Relaxed point defects in ZrGa3 (I4/mmm)

Each is one defect in a periodic cell, named by the atoms that it adds and removes. Nearby atoms may have rearranged, and its site needn't be the most stable one. Unless it was free, the lattice is the bulk crystal's, which may come from another functional.

One interstitial H atom (Ga6HZr2), relaxed in r2SCAN with the lattice free:
9
Lattice="1.9705 -1.9705 -4.5186 0 0 -9.0373 3.9379 3.9379 0" pbc="T T T"
Ga 3.93 0.013 -13.205
H 1.961 -1.956 -11.59
Ga 1.961 0.083 -11.177
Ga 3.86 1.982 -11.177
Zr 3.93 0.013 -8.994
Ga 1.961 -1.956 -8.753
Ga 2.03 0.014 -6.659
Ga 3.929 1.913 -6.659
Zr 1.961 -1.956 -4.503
